Relaxed surfaces of Sn2AsTe4 (C2/m)

Miller indices refer to the conventional cell with roughly a = 16.1 Å, b = 4.1 Å, c = 7.3 Å, beta = 116.7°. A slab's termination, or an adsorbate's site, needn't be the most stable one. Unless it was free, the lattice is the bulk crystal's, which may come from another functional.

A (20-1) slab (2 As, 4 Sn and 8 Te atoms), relaxed in r2SCAN+rVV10:
14
Lattice="4.1332 0 0 2.0666 8.0845 0 0 0 24.437" pbc="T T F"
Te 4.134 7.233 7.106
Sn 2.072 4.773 7.499
Te 4.139 2.626 7.571
As 4.132 0.054 8.769
Te 2.066 5.487 10.301
Sn 4.134 3.313 10.602
Te 2.068 1.027 10.812
Te 4.132 3.697 13.625
Sn 2.066 1.411 13.835
Te 2.067 7.321 14.136
As 2.068 4.67 15.668
Te 2.061 2.098 16.866
Sn 2.061 8.035 16.938
Te 4.132 5.576 17.331

A (110) slab (4 As, 8 Sn and 16 Te atoms), relaxed in r2SCAN+rVV10:
28
Lattice="7.3294 0 0 3.7066 7.4761 0 0 0 29.239" pbc="T T F"
Te 6.248 1.034 7.212
Sn 3.792 2.845 7.72
Te 8.391 4.81 7.863
As 10.364 6.336 8.667
Te 2.506 0.615 9.052
Sn 7.544 2.473 9.531
Te 4.947 4.054 10.178
Te 9.841 7.39 11.106
Sn 3.621 1.651 11.504
Te 8.685 3.623 12.118
As 3.636 5.11 12.769
Te 6.147 6.868 13.076
Sn 7.577 1.314 13.63
Te 4.865 3.024 14.196
Te 9.878 6.216 15.043
Sn 3.459 0.45 15.608
Te 1.266 2.371 16.162
As 3.777 4.13 16.47
Te 6.057 5.617 17.121
Sn 0.085 0.113 17.735
Te 4.902 1.849 18.133
Te 9.796 5.186 19.061
Sn 7.199 6.767 19.708
Te 1.2 1.148 20.187
As 4.378 2.903 20.572
Te 6.351 4.429 21.376
Sn 3.621 6.395 21.518
Te 4.788 0.729 22.027

A (201) slab (4 As, 8 Sn and 16 Te atoms), relaxed in r2SCAN+rVV10:
28
Lattice="4.1332 0 0 2.0666 13.0985 0 0 0 28.9381" pbc="T T F"
Te 3.965 1.127 7.171
Sn 1.906 11.21 7.448
Te 2.119 7.913 7.607
As 4.168 6.439 8.576
Sn 1.878 1.091 9.19
Te 2.183 4.12 9.37
Te 3.969 11.167 9.506
Te 4.253 7.253 11.171
Sn 4.255 4.246 11.537
Te 3.998 1.078 11.657
As 3.728 12.363 12.521
Te 2 10.31 13.181
Sn 2.195 7.115 13.426
Te 2.173 4.163 13.855
Te 1.96 0.282 15.083
Sn 4.005 10.428 15.512
Te 4.2 7.234 15.757
As 2.471 5.181 16.417
Te 4.269 3.367 17.281
Sn 4.012 0.199 17.401
Te 1.947 10.29 17.767
Te 2.231 6.377 19.432
Te 1.95 0.325 19.568
Sn 2.255 3.354 19.748
As 2.032 11.105 20.362
Te 4.081 9.63 21.332
Sn 4.293 6.333 21.491
Te 4.301 3.318 21.767

A (100) slab (4 As, 8 Sn and 16 Te atoms), relaxed in r2SCAN+rVV10:
28
Lattice="7.3294 0 0 0 8.2663 0 0 0 28.6495" pbc="T T F"
As 7.235 0 7.509
Te 2.301 0 8.849
Te 6.161 1.99 8.811
Te 2.581 4.133 8.811
Te 6.161 6.277 8.811
Sn 3.56 2.081 10.642
Sn 0.271 4.133 10.578
Sn 3.56 6.185 10.642
Sn 0.097 0 11.007
Te 1.303 2.163 12.635
Te 4.936 4.133 12.571
Te 1.303 6.103 12.635
Te 4.882 0 12.755
As 3.707 2.129 14.325
As 3.707 6.137 14.325
Te 2.531 0 15.895
Te 6.11 2.163 16.015
Te 6.11 6.103 16.015
Te 2.477 4.133 16.078
Sn 7.316 0 17.642
Sn 3.853 2.081 18.008
Sn 3.853 6.185 18.008
Sn 7.142 4.133 18.071
Te 5.112 0 19.801
Te 1.252 1.99 19.838
Te 4.833 4.133 19.838
Te 1.252 6.277 19.838
As 0.178 0 21.14

A (111) slab (8 As, 16 Sn and 32 Te atoms), relaxed in r2SCAN+rVV10 with the first 26 atoms held:
56
Lattice="8.4144 0 0 4.1334 16.0542 0 0 0 27.1696" pbc="T T F"
Te 2.015 4.172 11.744
Te 8.289 12.199 11.744
Te 6.154 4.187 11.78
Te 4.013 12.214 11.78
Sn 4.197 6.482 11.869
Sn 10.471 14.509 11.869
Sn 8.168 6.362 12.078
Sn 6.027 14.389 12.078
Te 4.075 0.644 12.203
Te 8.351 0.63 12.168
Te 6.211 8.657 12.168
Te 10.349 8.671 12.203
As 4.06 3.211 13.585
As 10.334 11.238 13.585
Te 4.046 5.778 14.966
Te 8.184 5.792 15.002
Te 6.044 13.819 15.002
Te 10.319 13.805 14.966
Sn 8.368 0.06 15.091
Sn 6.227 8.087 15.091
Sn 10.198 7.967 15.3
Sn 8.057 15.994 15.3
Te 1.967 2.235 15.39
Te 6.105 2.25 15.426
Te 3.965 10.277 15.426
Te 8.241 10.262 15.39
As 12.457 15.994 7.741
Te 3.986 2.536 8.347
Te 10.242 10.418 8.305
Te 6.261 10.41 8.437
Te 8.392 2.396 8.601
Sn 2.118 4.891 8.825
Sn 8.289 12.489 8.766
Sn 6.007 4.663 8.899
Sn 3.957 12.32 8.892
Te 10.337 14.92 8.913
Te 4.137 6.929 8.953
Te 8.266 6.98 9.031
Te 6.209 15.132 8.953
As 2.225 1.634 10.147
As 8.256 9.423 10.134
As 6.138 5.026 17.036
As 3.755 12.815 17.022
Te 6.129 7.469 18.138
Te 10.258 7.52 18.217
Te 12.319 15.371 18.216
Sn 2.023 2.129 18.277
Sn 3.862 9.558 18.345
Sn 8.387 9.786 18.271
Te 8.191 15.584 18.256
Sn 6.106 1.96 18.404
Te 6.003 12.053 18.569
Te 8.133 4.039 18.733
Te 10.409 11.913 18.822
Te 4.153 4.031 18.864
As 6.071 14.509 19.428

A (312) slab (12 As, 24 Sn and 48 Te atoms), relaxed in r2SCAN+rVV10 with the first 30 atoms held:
84
Lattice="11.0477 0 0 4.4709 19.8177 0 0 0 26.2094" pbc="T T F"
As 6.185 3.777 11.116
As 8.421 13.686 11.116
Te 1.498 1.91 11.588
Te 6.947 6.549 11.594
Te 3.734 11.819 11.588
Te 9.182 16.458 11.594
Sn 5.224 9.2 11.756
Sn 7.459 19.109 11.756
Sn 10.239 0.241 12.465
Sn 12.474 10.15 12.465
Te 8.516 2.892 12.627
Te 2.917 7.532 12.633
Te 10.751 12.801 12.627
Te 5.153 17.441 12.633
As 9.278 5.665 13.105
As 11.513 15.574 13.105
Te 4.591 3.798 13.576
Te 10.04 8.438 13.582
Te 6.826 13.707 13.576
Te 12.275 18.346 13.582
Sn 6.081 1.18 13.745
Sn 8.317 11.089 13.745
Sn 2.284 2.13 14.453
Sn 4.519 12.039 14.453
Te 11.609 4.781 14.615
Te 6.01 9.42 14.621
Te 13.844 14.69 14.615
Te 8.245 19.329 14.621
As 12.37 7.553 15.093
As 14.606 17.462 15.093
Te 13.878 12.553 7.349
Te 11.753 16.989 7.427
As 0.298 0.276 7.651
Te 1.037 2.758 7.688
Te 8.648 7.94 7.755
Sn 9.867 5.215 8.074
Sn 12.327 14.533 8.527
Te 7.447 3.712 8.613
Sn 8.735 16.116 8.564
Te 6.916 18.94 8.64
Sn 6.324 6.46 8.67
Te 4.526 9.119 8.708
Te 9.782 13.366 8.651
As 4.698 11.776 9.057
As 3.128 2.168 9.344
Te 6.266 14.616 9.519
Te 9.467 0.191 9.569
Te 11.656 9.976 9.659
Sn 4.665 17.085 9.741
Te 3.802 4.643 9.788
Sn 2.118 7.466 9.762
Sn 11.802 17.993 10.314
Sn 9.382 8.433 10.515
Te 5.527 0.989 10.686
Te 7.656 10.931 10.716
Te 10.849 5.672 10.756
Te 13.405 15.417 10.924
Te 7.386 5.822 15.285
Te 10.793 0.433 15.523
Te 13.135 10.308 15.493
Te 9.942 15.567 15.453
Sn 11.409 12.806 15.695
Sn 8.989 3.246 15.896
Sn 7.625 13.773 16.447
Te 5.941 16.595 16.422
Sn 5.078 4.154 16.468
Te 6.853 1.23 16.64
Te 9.135 11.263 16.551
Te 3.477 6.623 16.69
As 6.615 19.071 16.866
As 5.045 9.463 17.152
Te 5.217 12.12 17.502
Sn 3.42 14.778 17.54
Te 2.828 2.299 17.569
Sn 12.056 5.123 17.645
Te 11.009 7.873 17.558
Te 13.344 17.527 17.596
Sn 8.464 6.706 17.682
Sn 10.924 16.024 18.135
Te 12.143 13.299 18.454
Te 8.706 18.481 18.521
As 4.974 1.145 18.559
Te 9.038 4.25 18.783
Te 6.913 8.686 18.86

A (11-2) slab (8 As, 16 Sn and 32 Te atoms), relaxed in r2SCAN+rVV10 with the first 22 atoms held:
56
Lattice="10.188 0 0 4.9824 15.8506 0 0 0 25.0624" pbc="T T F"
Te 5.508 3.296 10.622
Sn 2.345 3.617 10.628
Te 8 11.221 10.622
Sn 4.836 11.543 10.628
Sn 10.183 6.628 11.739
Te 7.019 6.95 11.745
Sn 12.674 14.554 11.739
Te 9.511 14.875 11.745
Te 2.948 6.281 11.911
Te 5.44 14.206 11.911
As 7.522 4.189 12.531
As 10.013 12.114 12.531
Te 1.907 2.096 13.151
Te 4.398 10.021 13.151
Te 8.024 1.427 13.317
Sn 4.86 1.749 13.323
Te 10.515 9.352 13.317
Sn 7.351 9.674 13.323
Sn 2.51 4.76 14.435
Te 9.535 5.082 14.441
Sn 5.001 12.685 14.435
Te 12.026 13.007 14.441
Te 6.723 5.934 7.531
As 5.125 15.437 7.519
Te 9.382 13.778 7.621
Sn 12.251 13.271 7.848
Sn 9.389 4.832 7.901
Te 5.631 12.917 7.912
Te 2.711 5.6 7.964
Te 10.715 7.369 8.725
Te 8.026 0.077 8.929
Te 4.823 8.973 8.948
Sn 4.935 0.455 9.091
Te 1.855 0.785 9.093
Sn 7.639 8.245 9.126
As 4.793 6.264 9.537
As 7.603 13.792 9.744
Te 12.108 11.836 10.346
Te 9.474 3.779 10.593
Te 8.06 12.524 14.469
Te 5.426 4.466 14.716
As 9.931 2.51 15.318
As 12.741 10.038 15.525
Sn 9.895 8.057 15.936
Te 5.491 15.517 15.97
Sn 12.599 15.847 15.971
Te 4.526 0.375 16.133
Te 2.523 7.329 16.115
Te 6.819 8.934 16.338
Te 1.715 3.386 17.15
Te 4.635 10.703 17.098
Sn 5.283 3.031 17.214
Sn 8.145 11.47 17.161
Te 8.152 2.524 17.441
As 2.221 0.866 17.543
Te 10.812 10.369 17.532

A (40-3) slab (5 As, 10 Sn and 20 Te atoms), relaxed in r2SCAN+rVV10 with the first 16 atoms held:
35
Lattice="4.1332 0 0 2.0666 21.885 0 0 0 28.252" pbc="T T F"
Te 2.067 15.618 11.487
Sn 2.067 2.784 11.952
Te 4.133 12.098 12.108
As 2.067 6.449 12.438
Te 4.133 0.8 12.767
Sn 2.067 10.113 12.923
Te 4.133 19.164 13.388
Te 4.133 7.9 13.893
Sn 2.067 16.951 14.359
Te 2.067 4.379 14.514
As 2.067 20.616 14.844
Te 4.133 14.967 15.174
Sn 4.133 2.395 15.329
Te 2.067 11.446 15.794
Te 2.067 0.182 16.3
Sn 4.133 9.233 16.765
Sn 2.067 18.222 7.176
Te 4.133 16.298 7.935
Te 2.067 12.773 8.554
Sn 4.133 10.544 9.621
Te 2.067 19.69 9.66
As 4.133 14.085 9.976
Te 2.067 8.509 10.345
Sn 4.133 17.807 10.611
Te 4.133 5.061 11.007
Te 2.067 18.524 16.93
Te 2.067 7.043 17.461
As 4.133 12.815 17.565
Sn 4.133 16.465 17.672
Te 4.133 3.454 18.313
Te 2.067 14.246 18.839
As 2.067 4.997 19.266
Te 4.133 10.717 19.406
Sn 2.067 8.43 20.024
Te 4.133 6.646 21.102

A (31-3) slab (5 As, 10 Sn and 20 Te atoms), relaxed in r2SCAN+rVV10 with the first 14 atoms held:
35
Lattice="10.188 0 0 -0.024 10.1578 0 0 0 24.7705" pbc="T T F"
Sn 4.988 10.112 11.205
Te 2.058 0.335 11.278
As 7.673 2.517 11.321
Te 7.171 5.388 11.346
Te 8.151 9.803 11.296
Te 3.1 4.699 11.364
Sn 0.146 5.079 11.437
Sn 2.496 2.471 13.308
Te 5.66 2.162 13.399
Te 9.731 2.852 13.382
As 5.158 5.033 13.424
Te 4.656 7.904 13.449
Te 0.585 7.215 13.467
Sn 7.819 7.596 13.541
Te 1.952 0.559 7.096
Te 8.214 9.593 7.06
Sn 5.179 0.061 7.237
As 10.159 0.168 8.814
Te 4.809 7.971 9.05
Te 0.201 6.952 9.119
Te 5.525 2.186 9.212
Te 9.593 2.884 9.193
Sn 2.504 2.439 9.327
Sn 7.707 7.828 9.281
Sn 0.087 5.063 15.334
Te 2.034 0.155 15.46
Te 7.294 5.292 15.547
Te 3.331 4.558 15.623
Sn 5.004 9.969 15.672
As 2.915 7.183 15.782
Te 8.225 9.618 15.872
As 0.338 9.55 17.314
Sn 7.482 7.322 17.583
Te 0.837 7.001 17.665
Te 4.614 7.915 17.77

A (312) slab (6 As, 12 Sn and 24 Te atoms), relaxed in r2SCAN+rVV10 with the first 17 atoms held:
42
Lattice="10.1579 0 0 -2.4313 10.7769 0 0 0 25.7378" pbc="T T F"
Te 7.985 5.069 10.639
Te 2.26 9.364 10.645
As 5.113 5.202 11.116
Te 7.965 1.041 11.588
Te 2.24 5.335 11.594
Sn 0.033 3.071 11.756
Sn 7.669 9.935 12.465
Te 2.169 1.188 12.633
Te 5.462 7.671 12.627
As 2.59 7.804 13.105
Te 5.443 3.642 13.576
Te -0.282 7.937 13.582
Sn 7.669 5.673 13.745
Sn 7.578 1.759 14.453
Te -0.354 3.789 14.621
Te 2.94 10.272 14.615
As 0.067 10.405 15.093
As 9.859 0.179 7.572
Te 7.272 0.378 7.597
Te 0.551 6.643 7.643
Sn 2.865 8.52 7.92
Te 0.281 2.506 8.608
Sn 2.605 4.826 8.628
Te 4.93 6.593 8.62
As 7.476 2.477 9.304
Te 4.809 2.721 9.608
Te 8.013 9.197 9.555
Sn 2.622 0.525 9.841
Sn 0.057 7.284 10.439
Te 3.004 6.017 15.16
Te 7.341 10.527 15.496
Sn 5.317 8.215 15.721
Te 2.915 2.1 16.421
Sn 5.325 4.255 16.574
Te 7.382 6.372 16.564
As 0.413 2.695 17.046
Te 7.281 2.224 17.417
Sn 1.893 7.043 17.474
Te 0.012 9.091 17.526
Sn 5.143 0.015 17.593
Te 4.175 8.313 18.561
Te 0.746 4.774 18.653
